Relaxed structures from a DFT study of cyclo[C(CCH2)CCHCHCH] adsorbed on Si-terminated NiSi2(111)

They can include metastable forms and reference structures, such as a clean host or a free molecule. Learned potentials proposed many of the starting structures, and made any amorphous part.

A slab (C7H5Ni36Si72), relaxed in rev-vdW-DF2 with the first 54 atoms held:
120
Lattice="11.5344 0 0 -5.7672 9.9891 0 0 0 30" pbc="T T F"
Si 0 2.22 6
Si 3.845 2.22 6
Si 7.69 2.22 6
Si -1.922 5.55 6
Si 1.922 5.55 6
Si 5.767 5.55 6
Si -3.845 8.879 6
Si 0 8.879 6
Si 3.845 8.879 6
Ni 1.922 1.11 6.785
Ni 5.767 1.11 6.785
Ni 9.612 1.11 6.785
Ni 0 4.44 6.785
Ni 3.845 4.44 6.785
Ni 7.69 4.44 6.785
Ni -1.922 7.769 6.785
Ni 1.922 7.769 6.785
Ni 5.767 7.769 6.785
Si 0 0 7.57
Si 3.845 0 7.57
Si 7.69 0 7.57
Si -1.922 3.33 7.57
Si 1.922 3.33 7.57
Si 5.767 3.33 7.57
Si -3.845 6.659 7.57
Si 0 6.659 7.57
Si 3.845 6.659 7.57
Si 1.922 1.11 9.139
Si 5.767 1.11 9.139
Si 9.612 1.11 9.139
Si 0 4.44 9.139
Si 3.845 4.44 9.139
Si 7.69 4.44 9.139
Si -1.922 7.769 9.139
Si 1.922 7.769 9.139
Si 5.767 7.769 9.139
Ni 0 0 9.924
Ni 3.845 0 9.924
Ni 7.69 0 9.924
Ni -1.922 3.33 9.924
Ni 1.922 3.33 9.924
Ni 5.767 3.33 9.924
Ni -3.845 6.659 9.924
Ni 0 6.659 9.924
Ni 3.845 6.659 9.924
Si 0 2.22 10.709
Si 3.845 2.22 10.709
Si 7.69 2.22 10.709
Si -1.922 5.55 10.709
Si 1.922 5.55 10.709
Si 5.767 5.55 10.709
Si -3.845 8.879 10.709
Si 0 8.879 10.709
Si 3.845 8.879 10.709
Si -1.892 3.294 12.261
Si 1.969 3.316 12.277
Si 5.802 3.319 12.289
Si -3.836 6.644 12.275
Si 0.028 6.639 12.271
Si 3.878 6.647 12.268
Si -5.732 9.967 12.27
Si -1.884 9.976 12.282
Si 1.958 9.968 12.272
Ni -1.914 5.511 13.015
Ni 0.041 2.197 13.055
Ni 3.89 2.207 13.084
Ni 7.737 2.192 13.072
Ni 1.961 5.54 13.052
Ni 5.783 5.545 13.104
Ni -3.814 8.863 13.077
Ni 0.042 8.854 13.06
Ni 3.887 8.864 13.057
Si 1.971 1.093 13.834
Si 5.817 1.081 13.85
Si 0.024 4.426 13.784
Si 7.709 4.412 13.85
Si -1.884 7.725 13.779
Si 1.981 7.752 13.849
Si 9.663 1.084 13.875
Si 3.865 4.423 13.897
Si 5.802 7.768 13.908
Si 0.075 2.186 15.409
Si -1.9 5.484 15.377
Si 1.972 5.556 15.43
Si 0.085 8.822 15.441
Si 3.89 8.844 15.442
Si 3.959 2.216 15.488
Si 7.78 2.172 15.455
Si 5.8 5.555 15.498
Si -3.787 8.858 15.46
Ni -1.86 7.672 16.037
Ni 2.056 1.116 16.112
Ni 0.031 4.424 16.055
Ni 5.87 1.06 16.151
Ni 9.74 1.066 16.202
Ni 3.867 4.431 16.231
Ni 7.707 4.398 16.156
Ni 1.988 7.742 16.169
Ni 5.837 7.811 16.251
Si -1.803 9.856 16.815
Si -1.887 3.319 16.86
Si 1.894 3.336 16.893
Si 5.806 3.277 16.93
Si -3.767 6.624 16.887
Si 0.045 6.602 16.858
Si 3.903 6.661 16.932
Si 2.022 9.96 16.912
Si 0.168 0.059 17.054
C 1.428 1.091 18.151
C 1.075 2.48 18.611
H 0.045 2.847 18.575
C -2.227 9.698 18.655
C 2.562 0.737 18.965
H -0.884 8.158 19.255
C -1.652 8.877 19.549
C 1.893 2.776 19.76
C 2.794 1.748 19.942
H 1.832 3.699 20.334
H -1.952 8.879 20.602
H 3.619 1.723 20.652

A slab (C7H5Ni36Si72), relaxed in rev-vdW-DF2 with the first 54 atoms held:
120
Lattice="11.5344 0 0 -5.7672 9.9891 0 0 0 30" pbc="T T F"
Si 0 2.22 6
Si 3.845 2.22 6
Si 7.69 2.22 6
Si -1.922 5.55 6
Si 1.922 5.55 6
Si 5.767 5.55 6
Si -3.845 8.879 6
Si 0 8.879 6
Si 3.845 8.879 6
Ni 1.922 1.11 6.785
Ni 5.767 1.11 6.785
Ni 9.612 1.11 6.785
Ni 0 4.44 6.785
Ni 3.845 4.44 6.785
Ni 7.69 4.44 6.785
Ni -1.922 7.769 6.785
Ni 1.922 7.769 6.785
Ni 5.767 7.769 6.785
Si 0 0 7.57
Si 3.845 0 7.57
Si 7.69 0 7.57
Si -1.922 3.33 7.57
Si 1.922 3.33 7.57
Si 5.767 3.33 7.57
Si -3.845 6.659 7.57
Si 0 6.659 7.57
Si 3.845 6.659 7.57
Si 1.922 1.11 9.139
Si 5.767 1.11 9.139
Si 9.612 1.11 9.139
Si 0 4.44 9.139
Si 3.845 4.44 9.139
Si 7.69 4.44 9.139
Si -1.922 7.769 9.139
Si 1.922 7.769 9.139
Si 5.767 7.769 9.139
Ni 0 0 9.924
Ni 3.845 0 9.924
Ni 7.69 0 9.924
Ni -1.922 3.33 9.924
Ni 1.922 3.33 9.924
Ni 5.767 3.33 9.924
Ni -3.845 6.659 9.924
Ni 0 6.659 9.924
Ni 3.845 6.659 9.924
Si 0 2.22 10.709
Si 3.845 2.22 10.709
Si 7.69 2.22 10.709
Si -1.922 5.55 10.709
Si 1.922 5.55 10.709
Si 5.767 5.55 10.709
Si -3.845 8.879 10.709
Si 0 8.879 10.709
Si 3.845 8.879 10.709
Si 0.04 0.009 12.271
Si -1.897 3.311 12.277
Si 1.937 3.311 12.287
Si 5.783 3.291 12.28
Si -3.813 6.638 12.28
Si 0.027 6.631 12.286
Si 3.862 6.623 12.283
Si -1.884 9.988 12.27
Si 1.959 9.968 12.268
Ni 5.789 5.497 13.039
Ni -3.792 8.892 13.03
Ni 0.042 8.864 13.046
Ni 3.892 8.871 13.022
Ni 0.014 2.212 13.089
Ni 3.85 2.203 13.097
Ni 7.722 2.182 13.051
Ni -1.895 5.524 13.059
Ni 1.942 5.517 13.079
Si 5.821 7.745 13.695
Si 7.725 4.397 13.85
Si 1.977 7.749 13.813
Si -1.881 7.753 13.823
Si 1.926 1.098 13.921
Si 5.785 1.094 13.856
Si 9.64 1.079 13.893
Si 0.021 4.422 13.913
Si 3.872 4.421 13.902
Si 7.73 2.175 15.435
Si 5.841 5.466 15.436
Si 0.077 8.831 15.408
Si 3.969 8.826 15.398
Si -3.735 8.885 15.43
Si -0.001 2.189 15.514
Si 3.845 2.187 15.498
Si -1.901 5.503 15.46
Si 1.947 5.497 15.507
Ni 5.96 7.686 15.893
Ni -1.833 7.743 16.103
Ni 2.06 7.705 16.081
Ni 9.608 1.001 16.211
Ni 5.781 1.067 16.155
Ni 0.01 4.43 16.231
Ni 3.892 4.429 16.227
Ni 7.742 4.353 16.16
Ni 1.901 1.083 16.25
Si 9.64 3.245 16.947
Si 5.812 3.282 16.908
Si -3.758 6.614 16.864
Si 4.043 6.74 16.875
Si -1.907 9.934 16.936
Si 1.948 3.315 16.962
Si 0.071 6.699 16.965
Si 5.753 9.787 17.031
Si 1.859 9.917 16.953
C 1.845 8.403 18.063
C 4.294 7.89 18.345
C 0.65 7.617 18.591
C 3.135 8.501 18.8
C 5.438 8.722 18.817
H -0.19 8.228 18.966
H 6.425 8.285 19.016
H 0.965 6.923 19.387
C 3.486 9.556 19.733
C 4.851 9.676 19.765
H 8.534 0.21 20.242
H 11.193 0.423 20.326

A slab (C7H5Ni36Si72), relaxed in rev-vdW-DF2 with the first 54 atoms held:
120
Lattice="11.5344 0 0 -5.7672 9.9891 0 0 0 30" pbc="T T F"
Si 0 2.22 6
Si 3.845 2.22 6
Si 7.69 2.22 6
Si -1.922 5.55 6
Si 1.922 5.55 6
Si 5.767 5.55 6
Si -3.845 8.879 6
Si 0 8.879 6
Si 3.845 8.879 6
Ni 1.922 1.11 6.785
Ni 5.767 1.11 6.785
Ni 9.612 1.11 6.785
Ni 0 4.44 6.785
Ni 3.845 4.44 6.785
Ni 7.69 4.44 6.785
Ni -1.922 7.769 6.785
Ni 1.922 7.769 6.785
Ni 5.767 7.769 6.785
Si 0 0 7.57
Si 3.845 0 7.57
Si 7.69 0 7.57
Si -1.922 3.33 7.57
Si 1.922 3.33 7.57
Si 5.767 3.33 7.57
Si -3.845 6.659 7.57
Si 0 6.659 7.57
Si 3.845 6.659 7.57
Si 1.922 1.11 9.139
Si 5.767 1.11 9.139
Si 9.612 1.11 9.139
Si 0 4.44 9.139
Si 3.845 4.44 9.139
Si 7.69 4.44 9.139
Si -1.922 7.769 9.139
Si 1.922 7.769 9.139
Si 5.767 7.769 9.139
Ni 0 0 9.924
Ni 3.845 0 9.924
Ni 7.69 0 9.924
Ni -1.922 3.33 9.924
Ni 1.922 3.33 9.924
Ni 5.767 3.33 9.924
Ni -3.845 6.659 9.924
Ni 0 6.659 9.924
Ni 3.845 6.659 9.924
Si 0 2.22 10.709
Si 3.845 2.22 10.709
Si 7.69 2.22 10.709
Si -1.922 5.55 10.709
Si 1.922 5.55 10.709
Si 5.767 5.55 10.709
Si -3.845 8.879 10.709
Si 0 8.879 10.709
Si 3.845 8.879 10.709
Si -1.89 3.309 12.278
Si 1.952 3.305 12.271
Si 5.799 3.31 12.282
Si -3.812 6.64 12.275
Si 0.033 6.64 12.263
Si 3.884 6.641 12.274
Si -5.742 9.965 12.271
Si -1.896 9.968 12.269
Si 1.947 9.981 12.284
Ni 1.959 5.532 13.042
Ni 0.033 2.191 13.052
Ni 3.876 2.196 13.057
Ni 7.725 2.217 13.106
Ni -1.878 5.535 13.057
Ni 5.809 5.527 13.087
Ni 0.022 8.847 13.055
Ni -3.814 8.854 13.053
Ni 3.867 8.86 13.065
Si 1.955 1.077 13.84
Si 5.797 1.077 13.826
Si 0.045 4.411 13.824
Si 3.872 4.415 13.822
Si 7.745 4.438 13.848
Si 1.948 7.741 13.846
Si 9.652 1.086 13.863
Si -1.897 7.744 13.863
Si 5.797 7.757 13.854
Si 0.08 2.142 15.428
Si 3.856 2.154 15.439
Si -1.831 5.509 15.433
Si 1.976 5.496 15.414
Si 0.027 8.829 15.429
Si 3.867 8.844 15.448
Si -3.809 8.862 15.435
Si 7.745 2.199 15.494
Si 5.813 5.529 15.474
Ni 5.805 1.046 16.114
Ni 0.069 4.357 16.119
Ni 3.887 4.393 16.11
Ni 7.79 4.475 16.133
Ni 1.969 1.053 16.17
Ni 9.659 1.067 16.177
Ni -1.904 7.715 16.178
Ni 1.949 7.715 16.154
Ni 5.787 7.758 16.163
Si 5.793 3.259 16.798
Si 0.044 6.598 16.846
Si -1.837 3.241 16.923
Si 1.977 3.288 16.9
Si 3.875 6.606 16.898
Si -1.871 9.938 16.904
Si 1.952 9.94 16.898
Si -5.728 9.958 16.915
Si 7.664 6.687 16.96
C 8.95 4.188 18.373
C 6.367 3.69 18.526
C 7.561 4.574 18.466
C -1.823 5.225 19.011
C 7.541 5.976 18.952
H -0.741 5.194 19.127
C -2.647 6.267 19.387
H 6.65 6.41 19.412
H 4.908 2.71 19.716
C 5.788 3.359 19.689
H -2.333 7.209 19.834
H 6.175 3.714 20.65

A slab (C7H5Ni36Si72), relaxed in rev-vdW-DF2 with the first 54 atoms held:
120
Lattice="11.5344 0 0 -5.7672 9.9891 0 0 0 30" pbc="T T F"
Si 0 2.22 6
Si 3.845 2.22 6
Si 7.69 2.22 6
Si -1.922 5.55 6
Si 1.922 5.55 6
Si 5.767 5.55 6
Si -3.845 8.879 6
Si 0 8.879 6
Si 3.845 8.879 6
Ni 1.922 1.11 6.785
Ni 5.767 1.11 6.785
Ni 9.612 1.11 6.785
Ni 0 4.44 6.785
Ni 3.845 4.44 6.785
Ni 7.69 4.44 6.785
Ni -1.922 7.769 6.785
Ni 1.922 7.769 6.785
Ni 5.767 7.769 6.785
Si 0 0 7.57
Si 3.845 0 7.57
Si 7.69 0 7.57
Si -1.922 3.33 7.57
Si 1.922 3.33 7.57
Si 5.767 3.33 7.57
Si -3.845 6.659 7.57
Si 0 6.659 7.57
Si 3.845 6.659 7.57
Si 1.922 1.11 9.139
Si 5.767 1.11 9.139
Si 9.612 1.11 9.139
Si 0 4.44 9.139
Si 3.845 4.44 9.139
Si 7.69 4.44 9.139
Si -1.922 7.769 9.139
Si 1.922 7.769 9.139
Si 5.767 7.769 9.139
Ni 0 0 9.924
Ni 3.845 0 9.924
Ni 7.69 0 9.924
Ni -1.922 3.33 9.924
Ni 1.922 3.33 9.924
Ni 5.767 3.33 9.924
Ni -3.845 6.659 9.924
Ni 0 6.659 9.924
Ni 3.845 6.659 9.924
Si 0 2.22 10.709
Si 3.845 2.22 10.709
Si 7.69 2.22 10.709
Si -1.922 5.55 10.709
Si 1.922 5.55 10.709
Si 5.767 5.55 10.709
Si -3.845 8.879 10.709
Si 0 8.879 10.709
Si 3.845 8.879 10.709
Si -1.89 3.308 12.272
Si 1.951 3.317 12.274
Si 5.809 3.322 12.277
Si -3.807 6.64 12.287
Si 0.014 6.625 12.272
Si 3.881 6.637 12.289
Si -5.734 9.972 12.274
Si -1.897 9.983 12.261
Si 1.952 9.97 12.275
Ni 0.008 8.85 13.023
Ni 0.037 2.201 13.053
Ni 3.88 2.213 13.053
Ni 7.728 2.2 13.055
Ni -1.892 5.507 13.097
Ni 1.94 5.531 13.059
Ni 5.815 5.532 13.08
Ni -3.798 8.877 13.057
Ni 3.879 8.863 13.059
Si 5.799 1.081 13.797
Si 3.876 4.436 13.828
Si 1.94 7.76 13.795
Si 5.814 7.763 13.835
Si 1.965 1.106 13.869
Si 9.657 1.1 13.856
Si 0.044 4.407 13.902
Si 7.72 4.4 13.908
Si -1.896 7.736 13.86
Si 0.054 2.182 15.44
Si 3.915 2.223 15.419
Si 7.769 2.169 15.448
Si 0.013 8.845 15.395
Si -3.764 8.89 15.443
Si 3.896 8.875 15.448
Si -1.857 5.482 15.496
Si 1.974 5.522 15.452
Si 5.864 5.536 15.501
Ni 5.827 1.06 16.058
Ni 3.932 4.473 16.105
Ni 1.928 7.778 16.051
Ni 5.857 7.791 16.114
Ni 2.011 1.141 16.181
Ni 9.683 1.08 16.165
Ni 0.111 4.379 16.23
Ni 7.741 4.365 16.236
Ni -1.884 7.708 16.164
Si 3.887 6.718 16.811
Si -1.843 3.284 16.93
Si -3.812 6.625 16.924
Si 0.069 6.637 16.899
Si -1.85 9.943 16.886
Si -5.68 9.987 16.898
Si 1.951 9.964 16.879
Si 5.775 3.227 16.955
Si 2.09 3.337 17.058
C 3.589 3.992 18.155
H 4.388 1.948 18.585
C 4.666 3.015 18.563
C 3.502 6.515 18.571
C 3.474 5.136 19.02
H 5.152 3.294 19.509
C 3.501 7.333 19.707
H 3.581 8.42 19.717
C 3.455 5.155 20.446
C 3.432 6.492 20.856
H 3.394 4.28 21.09
H 3.371 6.838 21.886

A slab (C7H5Ni36Si72), relaxed in rev-vdW-DF2 with the first 54 atoms held:
120
Lattice="11.5344 0 0 -5.7672 9.9891 0 0 0 30" pbc="T T F"
Si 0 2.22 6
Si 3.845 2.22 6
Si 7.69 2.22 6
Si -1.922 5.55 6
Si 1.922 5.55 6
Si 5.767 5.55 6
Si -3.845 8.879 6
Si 0 8.879 6
Si 3.845 8.879 6
Ni 1.922 1.11 6.785
Ni 5.767 1.11 6.785
Ni 9.612 1.11 6.785
Ni 0 4.44 6.785
Ni 3.845 4.44 6.785
Ni 7.69 4.44 6.785
Ni -1.922 7.769 6.785
Ni 1.922 7.769 6.785
Ni 5.767 7.769 6.785
Si 0 0 7.57
Si 3.845 0 7.57
Si 7.69 0 7.57
Si -1.922 3.33 7.57
Si 1.922 3.33 7.57
Si 5.767 3.33 7.57
Si -3.845 6.659 7.57
Si 0 6.659 7.57
Si 3.845 6.659 7.57
Si 1.922 1.11 9.139
Si 5.767 1.11 9.139
Si 9.612 1.11 9.139
Si 0 4.44 9.139
Si 3.845 4.44 9.139
Si 7.69 4.44 9.139
Si -1.922 7.769 9.139
Si 1.922 7.769 9.139
Si 5.767 7.769 9.139
Ni 0 0 9.924
Ni 3.845 0 9.924
Ni 7.69 0 9.924
Ni -1.922 3.33 9.924
Ni 1.922 3.33 9.924
Ni 5.767 3.33 9.924
Ni -3.845 6.659 9.924
Ni 0 6.659 9.924
Ni 3.845 6.659 9.924
Si 0 2.22 10.709
Si 3.845 2.22 10.709
Si 7.69 2.22 10.709
Si -1.922 5.55 10.709
Si 1.922 5.55 10.709
Si 5.767 5.55 10.709
Si -3.845 8.879 10.709
Si 0 8.879 10.709
Si 3.845 8.879 10.709
Si -1.899 3.303 12.27
Si 1.953 3.311 12.283
Si 5.81 3.31 12.276
Si -3.811 6.635 12.281
Si 0.031 6.639 12.282
Si 3.874 6.637 12.285
Si -5.739 9.972 12.277
Si -1.88 9.977 12.278
Si 1.953 9.982 12.271
Ni 0.016 2.196 13.047
Ni 3.894 2.205 13.049
Ni -1.895 5.51 13.046
Ni -3.801 8.864 13.047
Ni 3.869 8.872 13.041
Ni 7.727 2.201 13.099
Ni 1.951 5.529 13.06
Ni 5.811 5.521 13.056
Ni 0.044 8.871 13.054
Si 1.956 1.102 13.796
Si -1.882 7.74 13.79
Si 5.796 7.751 13.792
Si 5.801 1.089 13.885
Si 9.65 1.085 13.906
Si 0.032 4.406 13.857
Si 3.887 4.421 13.862
Si 7.725 4.422 13.902
Si 1.966 7.752 13.858
Si -1.855 5.48 15.445
Si 1.977 5.507 15.447
Si 3.889 8.861 15.449
Si 0.036 2.176 15.457
Si 3.9 2.192 15.452
Si 7.737 2.181 15.495
Si 5.842 5.516 15.474
Si -3.787 8.83 15.458
Si 0.066 8.84 15.454
Ni 1.962 1.101 16.045
Ni -1.84 7.691 16.042
Ni 5.802 7.736 16.025
Ni 5.799 1.061 16.199
Ni 9.668 1.069 16.23
Ni 0.061 4.391 16.166
Ni 3.908 4.406 16.163
Ni 7.752 4.414 16.227
Ni 1.977 7.734 16.162
Si -1.858 3.299 16.924
Si 1.977 3.267 16.891
Si 5.812 3.292 16.918
Si 0.036 6.624 16.887
Si 3.906 6.643 16.859
Si -1.937 9.896 16.878
Si 1.966 9.945 16.922
Si -3.728 6.678 16.99
Si -5.641 9.915 17.033
C -4.185 7.527 18.6
C -2.594 9.616 18.629
C -3.88 8.903 18.762
C -5.129 9.575 19.137
C 6.033 7.316 19.177
H 5.559 6.338 19.267
C 5.473 8.526 19.52
H 0.631 0.584 19.587
H 4.74 0.703 19.587
C 3.802 0.152 19.697
H 4.476 8.697 19.922
H 3.407 0.035 20.71
